Relaxed structures from a DFT study of these cases:
- rutile TiO2 with 1 Sn for Ti in 8 formula units; stress-free
- anatase TiO2 with 1 Sn for Ti in 8 formula units; stress-free
- α-PbO2-type TiO2 with 1 Sn for Ti in 8 formula units; stress-free
- brookite TiO2 with 1 Sn for Ti in 8 formula units; stress-free
- rutile SnO2; stress-free

They can include metastable forms, forms that only their symmetry keeps from distorting, and reference structures, such as a clean host or a free molecule. Many lattices were held, and may come from another functional. Learned potentials proposed many of the starting structures, and made any amorphous part.

A crystal, started in the rutile structure (SnTi7O16), relaxed in PBEsol with the lattice free:
{"group": "C2/m", "cell": {"a": 13.577, "b": 6.522, "c": 6.553, "beta": 118.82}, "sites": [["O", "4i", 0, 0.5, 0.3118], ["O", "4i", 0.0005, 0, 0.1946], ["O", "4i", 0.2483, 0.5, 0.9435], ["O", "4i", 0.2487, 0.5, 0.5548], ["O", "8j", 0.1237, 0.1942, 0.6233], ["O", "8j", 0.1327, 0.2984, 0.132], ["Sn", "2b", 0, 0.5, 0], ["Ti", "2c", 0, 0, 0.5], ["Ti", "4i", 0.1248, 0, 0.1101], ["Ti", "4i", 0.1271, 0.5, 0.6373], ["Ti", "4i", 0.2453, 0, 0.7258]]}

A crystal, started in the rutile structure (SnTi7O16), relaxed in r2SCAN+rVV10 with the lattice free:
{"group": "C2/m", "cell": {"a": 13.599, "b": 6.511, "c": 6.527, "beta": 118.68}, "sites": [["O", "4i", 0, 0.5, 0.6888], ["O", "4i", 0.0002, 0, 0.1947], ["O", "4i", 0.2485, 0.5, 0.9442], ["O", "4i", 0.2487, 0.5, 0.5541], ["O", "8j", 0.1239, 0.1944, 0.6236], ["O", "8j", 0.1319, 0.2987, 0.1316], ["Sn", "2b", 0, 0.5, 0], ["Ti", "2c", 0, 0, 0.5], ["Ti", "4i", 0.1251, 0, 0.1141], ["Ti", "4i", 0.1269, 0.5, 0.6345], ["Ti", "4i", 0.2456, 0, 0.7317]]}

A crystal, started in the rutile structure (SnTi7O16), relaxed in LDA with the lattice free:
{"group": "C2/m", "cell": {"a": 13.468, "b": 6.474, "c": 6.473, "beta": 118.72}, "sites": [["O", "4i", 0.0002, 0, 0.8118], ["O", "4i", 0.0004, 0.5, 0.695], ["O", "4i", 0.2485, 0, 0.4448], ["O", "4i", 0.2487, 0, 0.0535], ["O", "8j", 0.1237, 0.3053, 0.1237], ["O", "8j", 0.1327, 0.2021, 0.6323], ["Sn", "2c", 0, 0, 0.5], ["Ti", "2b", 0, 0.5, 0], ["Ti", "4i", 0.125, 0.5, 0.6189], ["Ti", "4i", 0.1274, 0, 0.131], ["Ti", "4i", 0.2451, 0.5, 0.238]]}

A crystal, started in the columbite structure (SnTi7O16), relaxed in PBEsol with the lattice free:
{"group": "C2", "cell": {"a": 9.141, "b": 11.087, "c": 4.915, "beta": 90.19}, "sites": [["O", "4c", 0.1128, 0.4421, 0.3305], ["O", "4c", 0.1138, 0.5591, 0.8298], ["O", "4c", 0.1159, 0.0627, 0.8262], ["O", "4c", 0.1193, 0.9433, 0.3476], ["O", "4c", 0.1341, 0.31, 0.8305], ["O", "4c", 0.1346, 0.6915, 0.3257], ["O", "4c", 0.1352, 0.1918, 0.3302], ["O", "4c", 0.1424, 0.8032, 0.8236], ["Sn", "2a", 0, 0.9175, 0], ["Ti", "2a", 0, 0.4117, 0], ["Ti", "2b", 0, 0.0949, 0.5], ["Ti", "2b", 0, 0.5892, 0.5], ["Ti", "4c", 0.2448, 0.6643, 0.997], ["Ti", "4c", 0.2458, 0.3386, 0.5006]]}

A crystal, started in the columbite structure (SnTi7O16), loosely relaxed in r2SCAN+rVV10 with the lattice free:
{"group": "C2", "cell": {"a": 9.129, "b": 11.08, "c": 4.92, "beta": 90.2}, "sites": [["O", "4c", 0.1132, 0.4424, 0.3301], ["O", "4c", 0.1143, 0.5589, 0.8295], ["O", "4c", 0.1161, 0.062, 0.8268], ["O", "4c", 0.1193, 0.9434, 0.3459], ["O", "4c", 0.134, 0.3097, 0.8303], ["O", "4c", 0.1343, 0.6919, 0.3256], ["O", "4c", 0.1346, 0.192, 0.3301], ["O", "4c", 0.1416, 0.8034, 0.8233], ["Sn", "2a", 0, 0.9175, 0], ["Ti", "2a", 0, 0.4118, 0], ["Ti", "2b", 0, 0.0943, 0.5], ["Ti", "2b", 0, 0.5893, 0.5], ["Ti", "4c", 0.2452, 0.6644, 0.997], ["Ti", "4c", 0.2462, 0.3387, 0.5003]]}

A crystal, started in the columbite structure (SnTi7O16), loosely relaxed in LDA with the lattice free:
{"group": "C2", "cell": {"a": 9.07, "b": 10.978, "c": 4.88, "beta": 90.21}, "sites": [["O", "4c", 0.1127, 0.4424, 0.331], ["O", "4c", 0.1136, 0.5587, 0.8302], ["O", "4c", 0.116, 0.0625, 0.8261], ["O", "4c", 0.1192, 0.9438, 0.348], ["O", "4c", 0.1344, 0.3096, 0.8311], ["O", "4c", 0.1347, 0.6921, 0.3261], ["O", "4c", 0.1353, 0.1921, 0.3298], ["O", "4c", 0.1421, 0.8031, 0.8234], ["Sn", "2a", 0, 0.9174, 0], ["Ti", "2a", 0, 0.4126, 0], ["Ti", "2b", 0, 0.0944, 0.5], ["Ti", "2b", 0, 0.5885, 0.5], ["Ti", "4c", 0.2452, 0.6647, 0.9973], ["Ti", "4c", 0.246, 0.3379, 0.5011]]}

A crystal, started in the brookite structure (16 O, 1 Sn and 7 Ti atoms), relaxed in PBEsol with the lattice free:
24
Lattice="0.0012 0.0153 5.1709 -0.0175 5.4773 0.0163 -9.2438 0.0294 -0.0022" pbc="T T T"
O -6.845 4.86 0.032
O -7.143 2.132 0.157
Ti -3.457 2.195 0.69
Ti -1.247 4.927 0.666
O -4.738 3.564 0.809
O -9.201 0.849 0.884
O -4.488 0.906 1.61
O -0.136 3.574 1.588
Ti -8.156 2.224 1.811
Sn -5.907 4.95 1.821
O -2.518 2.173 2.36
O -2.153 4.904 2.351
O -7.227 0.688 2.731
O -6.808 3.322 2.73
Ti -3.404 0.528 3.267
Ti -1.228 3.289 3.272
O -9.202 1.994 3.485
O -4.71 4.672 3.5
O -4.549 1.911 4.177
O -0.17 4.704 4.171
Ti -8.099 0.562 4.419
Ti -5.826 3.193 4.399
O -2.511 0.632 4.94
O -2.145 3.366 4.941

A crystal, started in the brookite structure (16 O, 1 Sn and 7 Ti atoms), loosely relaxed in r2SCAN+rVV10 with the lattice free:
24
Lattice="0.0016 0.0147 5.1717 -0.0145 5.4755 0.0157 -9.235 0.0244 -0.0029" pbc="T T T"
O -6.836 4.852 0.038
O -7.132 2.123 0.154
Ti -3.453 2.195 0.691
Ti -1.243 4.93 0.667
O -4.73 3.564 0.817
O -9.192 0.847 0.882
O -4.489 0.902 1.608
O -0.13 3.576 1.591
Ti -8.143 2.22 1.81
Sn -5.895 4.945 1.819
O -2.51 2.164 2.36
O -2.155 4.893 2.351
O -7.207 0.684 2.73
O -6.802 3.326 2.727
Ti -3.406 0.527 3.266
Ti -1.227 3.286 3.273
O -9.195 1.98 3.481
O -4.705 4.663 3.497
O -4.549 1.906 4.179
O -0.161 4.694 4.174
Ti -8.089 0.555 4.414
Ti -5.823 3.196 4.397
O -2.504 0.635 4.937
O -2.146 3.369 4.94

A crystal, started in the brookite structure (16 O, 1 Sn and 7 Ti atoms), loosely relaxed in LDA with the lattice free:
24
Lattice="0.0014 0.0155 5.1307 -0.0172 5.4291 0.0166 -9.1718 0.0288 -0.0025" pbc="T T T"
O -6.792 4.813 0.024
O -7.085 2.11 0.154
Ti -3.428 2.175 0.683
Ti -1.238 4.88 0.662
O -4.698 3.535 0.805
O -9.129 0.841 0.88
O -4.455 0.898 1.598
O -0.136 3.544 1.575
Ti -8.091 2.199 1.794
Sn -5.861 4.906 1.802
O -2.497 2.15 2.347
O -2.138 4.857 2.337
O -7.169 0.68 2.706
O -6.756 3.291 2.706
Ti -3.378 0.531 3.244
Ti -1.219 3.267 3.246
O -9.127 1.975 3.462
O -4.676 4.628 3.476
O -4.51 1.893 4.145
O -0.171 4.663 4.136
Ti -8.038 0.566 4.382
Ti -5.781 3.174 4.36
O -2.49 0.627 4.907
O -2.129 3.335 4.906
